Relaxed structures from a DFT study of an adlayer of NO on Mo(111)

They can include metastable forms and reference structures, such as a clean host or a free molecule. Learned potentials proposed many of the starting structures, and made any amorphous part.

A slab (Mo84N14O14), relaxed in rev-vdW-DF2 with the first 42 atoms held:
112
Lattice="11.7814 0 0 -5.8907 10.203 0 0 0 27.5" pbc="T T F"
Mo 9.257 0.486 6
Mo 1.683 1.943 6
Mo 5.891 3.401 6
Mo -1.683 4.859 6
Mo 2.525 6.316 6
Mo 6.732 7.774 6
Mo -0.841 9.231 6
Mo 6.732 0.972 6.909
Mo -0.841 2.429 6.909
Mo 3.366 3.887 6.909
Mo 7.574 5.344 6.909
Mo 0 6.802 6.909
Mo 4.208 8.26 6.909
Mo -3.366 9.717 6.909
Mo 0 0 7.818
Mo 4.208 1.458 7.818
Mo 8.415 2.915 7.818
Mo 0.842 4.373 7.818
Mo 5.049 5.83 7.818
Mo -2.525 7.288 7.818
Mo 1.683 8.745 7.818
Mo 9.257 0.486 8.727
Mo 1.683 1.943 8.727
Mo 5.891 3.401 8.727
Mo -1.683 4.859 8.727
Mo 2.525 6.316 8.727
Mo 6.732 7.774 8.727
Mo -0.841 9.231 8.727
Mo 6.732 0.972 9.636
Mo -0.841 2.429 9.636
Mo 3.366 3.887 9.636
Mo 7.574 5.344 9.636
Mo 0 6.802 9.636
Mo 4.208 8.26 9.636
Mo -3.366 9.717 9.636
Mo 0 0 10.545
Mo 4.208 1.458 10.545
Mo 8.415 2.915 10.545
Mo 0.842 4.373 10.545
Mo 5.049 5.83 10.545
Mo -2.525 7.288 10.545
Mo 1.683 8.745 10.545
Mo 9.283 0.489 11.433
Mo 1.684 1.939 11.423
Mo 5.879 3.423 11.485
Mo -1.688 4.854 11.495
Mo 2.528 6.307 11.45
Mo 6.736 7.761 11.486
Mo -0.857 9.222 11.46
Mo 6.765 1 12.332
Mo 7.545 5.339 12.314
Mo 0.002 6.797 12.336
Mo -0.809 2.393 12.36
Mo 3.348 3.907 12.352
Mo 4.197 8.262 12.413
Mo -3.371 9.67 12.364
Mo 1.695 8.725 13.24
Mo 4.22 1.484 13.293
Mo 8.42 2.925 13.308
Mo 0.82 4.346 13.341
Mo -5.857 10.144 13.319
Mo 4.993 5.878 13.376
Mo -2.554 7.228 13.44
Mo 1.733 1.848 14.05
Mo 9.336 0.521 14.135
Mo -1.679 4.752 14.147
Mo -0.735 9.319 14.101
Mo 5.843 3.423 14.241
Mo 2.435 6.313 14.247
Mo 6.633 7.785 14.335
Mo 7.489 5.356 14.896
Mo 6.813 0.941 14.986
Mo 3.299 3.977 15.015
Mo -0.216 6.767 15.014
Mo -0.733 2.382 15.079
Mo -3.163 9.563 15.071
Mo 4.021 8.369 15.23
N -1.785 8.098 15.354
N 2.2 2.506 15.9
N 8.57 0.811 16.026
Mo 4.077 1.662 16.126
Mo 8.389 3.014 16.103
N 2.443 7.272 16.071
N 6.303 2.52 16.199
N 5.852 8.373 16.206
Mo 0.282 0.143 16.362
Mo 5.18 5.805 16.418
Mo 1.108 8.794 16.355
O 0.978 2.408 16.607
Mo 0.709 4.543 16.588
Mo -2.78 6.774 16.562
N -1.518 3.348 16.651
O 2.914 9.793 16.734
N 4.19 4.198 16.814
N 2.215 0.079 16.856
O 5.952 1.325 16.91
N 7.933 4.913 16.881
N -0.418 6.125 16.861
O 3.584 7.203 16.894
O 5.945 7.458 17.234
O 6.65 4.93 17.454
O 4.216 3.22 17.644
O 2.988 0.724 17.677
O -0.889 3.774 17.709
O 0.103 8.899 17.706
O -1.219 6.392 17.847
N 11.232 0.489 17.963
N 1.767 5.011 17.974
N -3.509 7.696 17.957
O 2.405 5.375 18.895
O -3.792 8.291 18.923
O 10.699 0.797 18.964

A slab (Mo84N14O14), relaxed in rev-vdW-DF2 with the first 42 atoms held:
112
Lattice="11.7814 0 0 -5.8907 10.203 0 0 0 27.5" pbc="T T F"
Mo 9.257 0.486 6
Mo 1.683 1.943 6
Mo 5.891 3.401 6
Mo -1.683 4.859 6
Mo 2.525 6.316 6
Mo 6.732 7.774 6
Mo -0.841 9.231 6
Mo 6.732 0.972 6.909
Mo -0.841 2.429 6.909
Mo 3.366 3.887 6.909
Mo 7.574 5.344 6.909
Mo 0 6.802 6.909
Mo 4.208 8.26 6.909
Mo -3.366 9.717 6.909
Mo 0 0 7.818
Mo 4.208 1.458 7.818
Mo 8.415 2.915 7.818
Mo 0.842 4.373 7.818
Mo 5.049 5.83 7.818
Mo -2.525 7.288 7.818
Mo 1.683 8.745 7.818
Mo 9.257 0.486 8.727
Mo 1.683 1.943 8.727
Mo 5.891 3.401 8.727
Mo -1.683 4.859 8.727
Mo 2.525 6.316 8.727
Mo 6.732 7.774 8.727
Mo -0.841 9.231 8.727
Mo 6.732 0.972 9.636
Mo -0.841 2.429 9.636
Mo 3.366 3.887 9.636
Mo 7.574 5.344 9.636
Mo 0 6.802 9.636
Mo 4.208 8.26 9.636
Mo -3.366 9.717 9.636
Mo 0 0 10.545
Mo 4.208 1.458 10.545
Mo 8.415 2.915 10.545
Mo 0.842 4.373 10.545
Mo 5.049 5.83 10.545
Mo -2.525 7.288 10.545
Mo 1.683 8.745 10.545
Mo 9.277 0.481 11.443
Mo 1.69 1.943 11.433
Mo -0.843 9.227 11.424
Mo 5.871 3.421 11.481
Mo -1.673 4.839 11.482
Mo 2.526 6.331 11.47
Mo 6.721 7.77 11.477
Mo 6.751 0.984 12.332
Mo 7.544 5.337 12.293
Mo 0.006 6.81 12.333
Mo -0.796 2.394 12.365
Mo 3.344 3.928 12.372
Mo 4.191 8.255 12.447
Mo -3.372 9.672 12.378
Mo 4.219 1.476 13.297
Mo 8.425 2.907 13.299
Mo -2.56 7.223 13.292
Mo 1.678 8.743 13.311
Mo -5.834 10.175 13.313
Mo 0.829 4.369 13.355
Mo 4.975 5.886 13.38
Mo 9.336 0.537 14.134
Mo 1.772 1.84 14.067
Mo -1.676 4.804 14.135
Mo -0.821 9.284 14.063
Mo 5.85 3.41 14.216
Mo 6.731 7.751 14.284
Mo 2.374 6.397 14.389
Mo 7.506 5.325 14.866
Mo 6.795 0.962 14.982
Mo 3.317 4.029 15.042
Mo -0.245 6.797 15.008
Mo -0.731 2.404 15.085
Mo -3.099 9.479 15.166
Mo 4.111 8.403 15.28
N 2.211 2.55 15.909
N 8.556 0.836 16.021
N -1.336 8.45 15.97
Mo 8.381 3.019 16.104
N 5.984 8.534 16.067
Mo 1.232 8.709 16.072
Mo 4.101 1.742 16.177
N 6.297 2.525 16.23
Mo 5.274 5.769 16.166
N 2.669 7.266 16.187
Mo 0.366 0.28 16.379
Mo -2.768 6.876 16.456
O 0.991 2.431 16.626
Mo 0.666 4.542 16.599
N -1.535 3.324 16.669
O 2.908 9.844 16.725
N 7.96 4.962 16.829
N -0.497 6.086 16.847
N 2.363 0.163 16.884
O 5.963 1.298 16.911
N 4.172 4.329 16.866
O 5.217 7.692 16.956
O -0.493 8.924 17.034
O 6.694 5.082 17.419
O 2.214 7.427 17.432
O 4.269 3.286 17.634
O -0.915 3.755 17.729
O 3.082 0.8 17.76
O -1.26 6.447 17.824
N -3.746 7.691 17.758
N 11.262 0.476 17.971
N 1.677 4.882 18.065
O -4.284 8.199 18.668
O 10.676 0.684 18.966
O 2.249 5.045 19.073

A slab (Mo84N14O14), relaxed in rev-vdW-DF2 with the first 42 atoms held:
112
Lattice="11.7814 0 0 -5.8907 10.203 0 0 0 27.5" pbc="T T F"
Mo 9.257 0.486 6
Mo 1.683 1.943 6
Mo 5.891 3.401 6
Mo -1.683 4.859 6
Mo 2.525 6.316 6
Mo 6.732 7.774 6
Mo -0.841 9.231 6
Mo 6.732 0.972 6.909
Mo -0.841 2.429 6.909
Mo 3.366 3.887 6.909
Mo 7.574 5.344 6.909
Mo 0 6.802 6.909
Mo 4.208 8.26 6.909
Mo -3.366 9.717 6.909
Mo 0 0 7.818
Mo 4.208 1.458 7.818
Mo 8.415 2.915 7.818
Mo 0.842 4.373 7.818
Mo 5.049 5.83 7.818
Mo -2.525 7.288 7.818
Mo 1.683 8.745 7.818
Mo 9.257 0.486 8.727
Mo 1.683 1.943 8.727
Mo 5.891 3.401 8.727
Mo -1.683 4.859 8.727
Mo 2.525 6.316 8.727
Mo 6.732 7.774 8.727
Mo -0.841 9.231 8.727
Mo 6.732 0.972 9.636
Mo -0.841 2.429 9.636
Mo 3.366 3.887 9.636
Mo 7.574 5.344 9.636
Mo 0 6.802 9.636
Mo 4.208 8.26 9.636
Mo -3.366 9.717 9.636
Mo 0 0 10.545
Mo 4.208 1.458 10.545
Mo 8.415 2.915 10.545
Mo 0.842 4.373 10.545
Mo 5.049 5.83 10.545
Mo -2.525 7.288 10.545
Mo 1.683 8.745 10.545
Mo 1.68 1.929 11.419
Mo -0.842 9.23 11.427
Mo 9.275 0.489 11.475
Mo 5.886 3.427 11.478
Mo -1.687 4.835 11.486
Mo 2.518 6.315 11.47
Mo 6.74 7.764 11.485
Mo 6.755 0.998 12.336
Mo 3.337 3.919 12.345
Mo 7.552 5.345 12.348
Mo -0.014 6.808 12.318
Mo -0.809 2.386 12.396
Mo 4.196 8.262 12.367
Mo -3.355 9.673 12.37
Mo 4.227 1.477 13.289
Mo 8.447 2.913 13.335
Mo 0.807 4.337 13.333
Mo -2.562 7.212 13.332
Mo 1.682 8.744 13.313
Mo -5.849 10.145 13.315
Mo 5.008 5.859 13.369
Mo 1.752 1.832 14.06
Mo -0.778 9.289 14.056
Mo 5.847 3.439 14.216
Mo -1.66 4.814 14.153
Mo 9.328 0.52 14.279
Mo 2.311 6.363 14.301
Mo 6.754 7.826 14.359
Mo 4.184 8.246 14.94
Mo 6.789 1.01 14.973
Mo 3.277 3.975 14.967
Mo 7.49 5.361 14.971
Mo -0.201 6.837 15.014
Mo -0.679 2.382 15.132
Mo -3.1 9.515 15.139
N 2.168 2.543 15.902
N -1.334 8.495 15.93
Mo 4.055 1.73 16.133
Mo 8.466 3.034 16.076
N 3.288 6.783 16.085
N 8.441 0.971 16.207
N 6.333 2.617 16.184
Mo 1.269 8.877 16.155
Mo -5.626 10.16 16.221
Mo 5.089 5.845 16.292
N 5.701 8.231 16.298
Mo -2.677 6.926 16.502
O 1.002 2.559 16.648
Mo 0.731 4.634 16.583
N -1.461 3.364 16.684
N 2.203 0.122 16.837
N 4.151 4.249 16.779
N 8.212 4.982 16.826
O 2.995 7.965 16.757
O 5.929 1.414 16.863
N -0.449 6.182 16.861
O -0.437 9.059 16.976
O 6.807 5.103 17.083
O 8.303 0.031 17.168
O 5.535 7.445 17.404
O 4.232 3.258 17.605
O 2.923 0.792 17.679
O -0.865 3.851 17.731
N 11.204 0.55 17.754
N -3.61 7.747 17.834
N 1.807 5.163 17.926
O -1.165 6.55 17.875
O 10.702 0.92 18.746
O 2.473 5.581 18.807
O -3.999 8.299 18.793

A slab (Mo84N14O14), relaxed in rev-vdW-DF2 with the first 42 atoms held:
112
Lattice="11.7814 0 0 -5.8907 10.203 0 0 0 27.5" pbc="T T F"
Mo 9.257 0.486 6
Mo 1.683 1.943 6
Mo 5.891 3.401 6
Mo -1.683 4.859 6
Mo 2.525 6.316 6
Mo 6.732 7.774 6
Mo -0.841 9.231 6
Mo 6.732 0.972 6.909
Mo -0.841 2.429 6.909
Mo 3.366 3.887 6.909
Mo 7.574 5.344 6.909
Mo 0 6.802 6.909
Mo 4.208 8.26 6.909
Mo -3.366 9.717 6.909
Mo 0 0 7.818
Mo 4.208 1.458 7.818
Mo 8.415 2.915 7.818
Mo 0.842 4.373 7.818
Mo 5.049 5.83 7.818
Mo -2.525 7.288 7.818
Mo 1.683 8.745 7.818
Mo 9.257 0.486 8.727
Mo 1.683 1.943 8.727
Mo 5.891 3.401 8.727
Mo -1.683 4.859 8.727
Mo 2.525 6.316 8.727
Mo 6.732 7.774 8.727
Mo -0.841 9.231 8.727
Mo 6.732 0.972 9.636
Mo -0.841 2.429 9.636
Mo 3.366 3.887 9.636
Mo 7.574 5.344 9.636
Mo 0 6.802 9.636
Mo 4.208 8.26 9.636
Mo -3.366 9.717 9.636
Mo 0 0 10.545
Mo 4.208 1.458 10.545
Mo 8.415 2.915 10.545
Mo 0.842 4.373 10.545
Mo 5.049 5.83 10.545
Mo -2.525 7.288 10.545
Mo 1.683 8.745 10.545
Mo 1.675 1.932 11.418
Mo -0.843 9.227 11.419
Mo 9.277 0.49 11.474
Mo 5.884 3.429 11.486
Mo -1.684 4.838 11.488
Mo 2.523 6.317 11.476
Mo 6.739 7.759 11.484
Mo 6.765 0.983 12.315
Mo 3.329 3.917 12.342
Mo -0.01 6.802 12.319
Mo -0.811 2.385 12.404
Mo 7.562 5.346 12.35
Mo 4.203 8.26 12.364
Mo -3.358 9.677 12.369
Mo 4.204 1.481 13.277
Mo 8.456 2.913 13.348
Mo 0.81 4.347 13.339
Mo -2.561 7.204 13.332
Mo 1.684 8.75 13.308
Mo -5.854 10.142 13.317
Mo 5.028 5.847 13.39
Mo -0.801 9.3 14.031
Mo 1.757 1.836 14.078
Mo 5.864 3.423 14.161
Mo -1.659 4.808 14.172
Mo 9.317 0.538 14.306
Mo 2.33 6.353 14.303
Mo 6.753 7.81 14.351
Mo 6.718 1.062 14.915
Mo 4.184 8.245 14.934
Mo 3.304 3.966 14.961
Mo 7.511 5.299 14.997
Mo -0.189 6.882 15.012
Mo -0.662 2.399 15.132
Mo -3.119 9.505 15.133
N 2.18 2.549 15.909
N -1.324 8.553 15.926
Mo 1.331 8.908 16.027
N 3.275 6.801 16.107
N 8.389 0.955 16.176
Mo 4.056 1.687 16.223
Mo 8.447 3.028 16.229
Mo -5.647 10.132 16.184
Mo 5.062 5.828 16.315
N 5.69 8.198 16.311
N 5.963 2.008 16.517
Mo -2.662 6.977 16.507
Mo 0.743 4.691 16.573
O 1.013 2.635 16.657
N -1.458 3.399 16.66
O 3.01 8.014 16.749
N 2.165 0.129 16.82
N 4.166 4.2 16.783
N 8.218 5.041 16.868
N -0.424 6.252 16.865
O -0.425 9.178 16.873
O 6.832 5.285 17.103
O 8.165 0.106 17.213
O 6.754 2.701 17.32
O 5.466 7.453 17.427
N 11.161 0.581 17.682
O 2.876 0.772 17.699
O 4.139 3.271 17.678
O -0.876 3.919 17.703
N -3.616 7.786 17.828
N 1.822 5.202 17.921
O -1.138 6.639 17.873
O 10.64 0.99 18.65
O 2.497 5.614 18.797
O -4.044 8.321 18.78

A slab (Mo84N18O18), relaxed in rev-vdW-DF2 with the first 42 atoms held:
120
Lattice="11.7814 0 0 -5.8907 10.203 0 0 0 27.5" pbc="T T F"
Mo 9.257 0.486 6
Mo 1.683 1.943 6
Mo 5.891 3.401 6
Mo -1.683 4.859 6
Mo 2.525 6.316 6
Mo 6.732 7.774 6
Mo -0.841 9.231 6
Mo 6.732 0.972 6.909
Mo -0.841 2.429 6.909
Mo 3.366 3.887 6.909
Mo 7.574 5.344 6.909
Mo 0 6.802 6.909
Mo 4.208 8.26 6.909
Mo -3.366 9.717 6.909
Mo 0 0 7.818
Mo 4.208 1.458 7.818
Mo 8.415 2.915 7.818
Mo 0.842 4.373 7.818
Mo 5.049 5.83 7.818
Mo -2.525 7.288 7.818
Mo 1.683 8.745 7.818
Mo 9.257 0.486 8.727
Mo 1.683 1.943 8.727
Mo 5.891 3.401 8.727
Mo -1.683 4.859 8.727
Mo 2.525 6.316 8.727
Mo 6.732 7.774 8.727
Mo -0.841 9.231 8.727
Mo 6.732 0.972 9.636
Mo -0.841 2.429 9.636
Mo 3.366 3.887 9.636
Mo 7.574 5.344 9.636
Mo 0 6.802 9.636
Mo 4.208 8.26 9.636
Mo -3.366 9.717 9.636
Mo 0 0 10.545
Mo 4.208 1.458 10.545
Mo 8.415 2.915 10.545
Mo 0.842 4.373 10.545
Mo 5.049 5.83 10.545
Mo -2.525 7.288 10.545
Mo 1.683 8.745 10.545
Mo -1.687 4.853 11.339
Mo 6.717 7.747 11.449
Mo 9.26 0.463 11.48
Mo 1.719 1.934 11.478
Mo 5.869 3.408 11.494
Mo 2.535 6.31 11.452
Mo -0.833 9.249 11.464
Mo -0.821 2.419 12.304
Mo 7.571 5.331 12.316
Mo -0.005 6.817 12.342
Mo 6.737 0.982 12.359
Mo 4.193 8.218 12.409
Mo -3.367 9.726 12.386
Mo 3.373 3.863 12.462
Mo 8.394 2.9 13.282
Mo 0.812 4.339 13.282
Mo -2.54 7.332 13.269
Mo 5.907 10.165 13.294
Mo 4.244 1.503 13.437
Mo 5.062 5.818 13.425
Mo 1.669 8.718 13.364
Mo -1.661 4.826 13.861
Mo 9.399 0.567 14.146
Mo 1.541 1.924 14.228
Mo 2.343 6.174 14.17
Mo 6.74 7.728 14.163
Mo -0.821 9.16 14.16
Mo 6.018 3.412 14.349
Mo 6.949 0.913 14.999
Mo -0.907 2.546 14.971
Mo 7.898 5.325 14.996
N 3.176 1.411 15.224
N 4.099 6.088 15.226
Mo -0.224 6.666 15.181
N 2.296 9.435 15.182
Mo -3.247 9.64 15.192
Mo 3.91 8.188 15.323
Mo 3.531 4.036 15.406
N -1.803 5.344 15.854
N 1.633 6.459 16.048
N -4.759 8.54 16.003
N 0.534 1.981 16.225
N 5.386 3.967 16.329
N -1.253 9.712 16.299
Mo 5.881 10.2 16.308
O 3.459 2.052 16.425
O -1.322 4.121 16.527
Mo 0.715 8.911 16.517
Mo 5.705 5.99 16.567
Mo 8.722 2.582 16.733
Mo 0.89 4.682 16.847
O 2.286 7.461 16.776
Mo -2.71 6.939 16.929
O 4.465 8.976 16.928
N 7.615 5.12 16.977
O -2.4 9.089 16.989
N 7.417 1.16 17.146
Mo 5.313 1.309 17.073
O 2.832 4.449 17.081
N -0.618 7.303 17.09
O 7.125 7.678 17.135
O 0.888 2.701 17.299
O 5.442 3.257 17.483
O 1.872 10.171 17.717
O 7.965 4.13 17.8
N 0.722 0.092 18.001
N 9.704 1.946 18.113
O -0.112 7.972 18.115
N 5.039 6.067 18.272
N 0.701 5.187 18.56
N -2.602 6.402 18.65
N 5.212 0.722 18.783
O 1.222 0.146 19.054
O 10.217 1.526 19.084
O 4.598 6.155 19.351
O 0.65 5.577 19.668
O -2.527 5.986 19.737
O 5.17 0.332 19.89

A slab (Mo84N18O18), relaxed in rev-vdW-DF2 with the first 42 atoms held:
120
Lattice="11.7814 0 0 -5.8907 10.203 0 0 0 27.5" pbc="T T F"
Mo 9.257 0.486 6
Mo 1.683 1.943 6
Mo 5.891 3.401 6
Mo -1.683 4.859 6
Mo 2.525 6.316 6
Mo 6.732 7.774 6
Mo -0.841 9.231 6
Mo 6.732 0.972 6.909
Mo -0.841 2.429 6.909
Mo 3.366 3.887 6.909
Mo 7.574 5.344 6.909
Mo 0 6.802 6.909
Mo 4.208 8.26 6.909
Mo -3.366 9.717 6.909
Mo 0 0 7.818
Mo 4.208 1.458 7.818
Mo 8.415 2.915 7.818
Mo 0.842 4.373 7.818
Mo 5.049 5.83 7.818
Mo -2.525 7.288 7.818
Mo 1.683 8.745 7.818
Mo 9.257 0.486 8.727
Mo 1.683 1.943 8.727
Mo 5.891 3.401 8.727
Mo -1.683 4.859 8.727
Mo 2.525 6.316 8.727
Mo 6.732 7.774 8.727
Mo -0.841 9.231 8.727
Mo 6.732 0.972 9.636
Mo -0.841 2.429 9.636
Mo 3.366 3.887 9.636
Mo 7.574 5.344 9.636
Mo 0 6.802 9.636
Mo 4.208 8.26 9.636
Mo -3.366 9.717 9.636
Mo 0 0 10.545
Mo 4.208 1.458 10.545
Mo 8.415 2.915 10.545
Mo 0.842 4.373 10.545
Mo 5.049 5.83 10.545
Mo -2.525 7.288 10.545
Mo 1.683 8.745 10.545
Mo 9.258 0.479 11.432
Mo 1.693 1.958 11.426
Mo -1.688 4.876 11.377
Mo 6.718 7.764 11.448
Mo 5.874 3.381 11.464
Mo 2.523 6.329 11.472
Mo -0.805 9.228 11.497
Mo -0.815 2.483 12.313
Mo 7.548 5.281 12.276
Mo 6.744 0.965 12.376
Mo 3.356 3.855 12.429
Mo 0.028 6.833 12.402
Mo 4.196 8.241 12.414
Mo -3.346 9.706 12.385
Mo 0.025 0.005 13.251
Mo 4.238 1.455 13.329
Mo 8.391 2.939 13.31
Mo 0.84 4.423 13.344
Mo 5.017 5.773 13.335
Mo -2.542 7.332 13.273
Mo 1.695 8.684 13.403
Mo 9.449 0.675 14.015
Mo -1.683 4.893 13.96
Mo 1.557 1.923 14.078
Mo 6.73 7.575 14.072
Mo 2.526 6.274 14.241
Mo 5.829 3.333 14.346
Mo -0.794 9.252 14.331
Mo 7.613 5.244 14.929
Mo 7.037 0.812 15.027
Mo -3.566 9.576 15.091
Mo -0.933 2.756 15.222
Mo 3.245 3.626 15.21
Mo -0.259 6.82 15.161
Mo 4.399 8.485 15.222
N 3.043 9.943 15.745
N 2.027 1.214 15.92
N -2.001 5.56 15.899
N 6.398 8.565 15.899
N 3.139 5.482 16.057
N -1.819 9.75 16.087
N 5.033 3.858 16.268
Mo 0.203 0.419 16.418
Mo 1.706 8.522 16.383
O 2.943 2.003 16.598
Mo 5.143 5.933 16.624
O -1.674 4.315 16.667
Mo -3.166 6.988 16.748
Mo 4.953 1.224 16.843
Mo 8.358 2.69 16.778
O 4.094 10.083 16.75
N -0.02 2.38 16.906
O 2.446 4.641 16.942
N 7.215 5.166 16.857
N 0.873 6.733 16.86
N 3.726 7.63 16.918
N 7.045 1.051 17.04
O 6.629 7.647 17.009
O -2.672 8.975 16.951
Mo 0.351 4.823 17.22
O -0.089 7.72 17.175
O 5.069 3.094 17.416
O 1.491 10.093 17.698
O 7.51 4.197 17.754
O 0.48 2.922 17.97
O 3.124 8.006 17.973
N 0.575 0.079 18.179
N 9.213 2.074 18.239
N 4.901 5.724 18.417
N 4.839 0.534 18.506
N -2.993 6.583 18.506
N -0.053 5.305 18.895
O 9.735 1.619 19.187
O -4.977 10.094 19.284
O -1.072 10.172 19.534
O 4.715 5.648 19.564
O -3.005 6.321 19.646
O -0.304 5.541 20.021

A slab (Mo84N18O18), relaxed in rev-vdW-DF2 with the first 42 atoms held:
120
Lattice="11.7814 0 0 -5.8907 10.203 0 0 0 27.5" pbc="T T F"
Mo 9.257 0.486 6
Mo 1.683 1.943 6
Mo 5.891 3.401 6
Mo -1.683 4.859 6
Mo 2.525 6.316 6
Mo 6.732 7.774 6
Mo -0.841 9.231 6
Mo 6.732 0.972 6.909
Mo -0.841 2.429 6.909
Mo 3.366 3.887 6.909
Mo 7.574 5.344 6.909
Mo 0 6.802 6.909
Mo 4.208 8.26 6.909
Mo -3.366 9.717 6.909
Mo 0 0 7.818
Mo 4.208 1.458 7.818
Mo 8.415 2.915 7.818
Mo 0.842 4.373 7.818
Mo 5.049 5.83 7.818
Mo -2.525 7.288 7.818
Mo 1.683 8.745 7.818
Mo 9.257 0.486 8.727
Mo 1.683 1.943 8.727
Mo 5.891 3.401 8.727
Mo -1.683 4.859 8.727
Mo 2.525 6.316 8.727
Mo 6.732 7.774 8.727
Mo -0.841 9.231 8.727
Mo 6.732 0.972 9.636
Mo -0.841 2.429 9.636
Mo 3.366 3.887 9.636
Mo 7.574 5.344 9.636
Mo 0 6.802 9.636
Mo 4.208 8.26 9.636
Mo -3.366 9.717 9.636
Mo 0 0 10.545
Mo 4.208 1.458 10.545
Mo 8.415 2.915 10.545
Mo 0.842 4.373 10.545
Mo 5.049 5.83 10.545
Mo -2.525 7.288 10.545
Mo 1.683 8.745 10.545
Mo 1.698 1.959 11.44
Mo -1.68 4.856 11.35
Mo 9.264 0.475 11.481
Mo 5.873 3.392 11.456
Mo 2.528 6.328 11.509
Mo 6.717 7.769 11.453
Mo -0.816 9.231 11.474
Mo 6.728 0.966 12.329
Mo -0.798 2.438 12.324
Mo 7.562 5.284 12.274
Mo 0.01 6.824 12.361
Mo 4.211 8.218 12.414
Mo -3.366 9.723 12.394
Mo 3.353 3.875 12.453
Mo 0.026 0.011 13.298
Mo 4.229 1.478 13.326
Mo 8.386 2.897 13.309
Mo 5.043 5.786 13.334
Mo -2.549 7.339 13.258
Mo 0.863 4.414 13.353
Mo 1.741 8.705 13.388
Mo -1.657 4.815 13.877
Mo 9.433 0.638 14.108
Mo 1.587 1.943 14.133
Mo 6.722 7.584 14.069
Mo 5.865 3.365 14.328
Mo 2.418 6.28 14.32
Mo -0.879 9.21 14.285
Mo 6.918 0.792 14.909
Mo 7.764 5.257 14.894
Mo -0.285 6.787 15.051
Mo -3.538 9.652 15.138
Mo -0.902 2.682 15.173
Mo 3.371 3.772 15.248
N 2.438 9.471 15.166
Mo 4.382 8.579 15.361
N -1.879 5.509 15.8
N 2.19 1.288 15.933
N 6.53 8.576 15.875
N 3.451 5.718 16.032
N -1.758 9.773 16.096
N 5.183 3.838 16.275
Mo 8.351 2.614 16.535
Mo 5.474 5.9 16.482
Mo 0.229 0.399 16.602
O 3.085 2.078 16.61
O -1.29 4.457 16.592
Mo 1.506 8.391 16.642
Mo -2.953 6.998 16.687
N 0.096 2.379 16.819
N 7.452 5.125 16.828
N 7.163 1.018 16.941
Mo 5.061 1.234 16.876
O 4.443 9.636 16.932
O 2.786 4.921 17.019
N -0.175 7.108 17.041
O 6.815 7.628 16.96
O -2.589 9.002 16.962
Mo 0.739 5.139 17.111
O 5.242 3.106 17.438
O 0.617 3.184 17.697
O 7.804 4.166 17.687
O 1.748 10.162 17.652
N 9.374 2.017 17.902
N 2.637 7.759 17.906
O -0.072 8.061 17.948
N 0.925 0.197 18.276
N 5.273 5.788 18.3
N -2.655 6.515 18.407
N 5.014 0.587 18.558
O 9.95 1.629 18.846
N 0.781 5.549 18.859
O 3.282 7.509 18.855
O 1.413 0.133 19.341
O 5.285 5.628 19.455
O -2.443 6.137 19.493
O 5.025 0.118 19.632
O 0.836 5.862 19.985
